Relaxed surfaces of COsLa4I2 (P-3m1)

Miller indices refer to the conventional cell with roughly a = 4.1 Å, c = 16.2 Å. A slab's termination, or an adsorbate's site, needn't be the most stable one. Unless it was free, the lattice is the bulk crystal's, which may come from another functional.

A (0001) slab (1 C, 2 I, 4 La and 1 Os atoms), relaxed in r2SCAN with the first 3 atoms held:
8
Lattice="4.1243 0 0 -2.0621 3.5717 0 0 0 29.1008" pbc="T T F"
I 0 2.381 13.612
La 2.062 1.191 16.071
C 0 0 17.447
La 0 2.381 7.861
Os 0 0 9.313
La 2.062 1.191 10.879
La 0 2.381 18.919
I 2.062 1.191 21.163
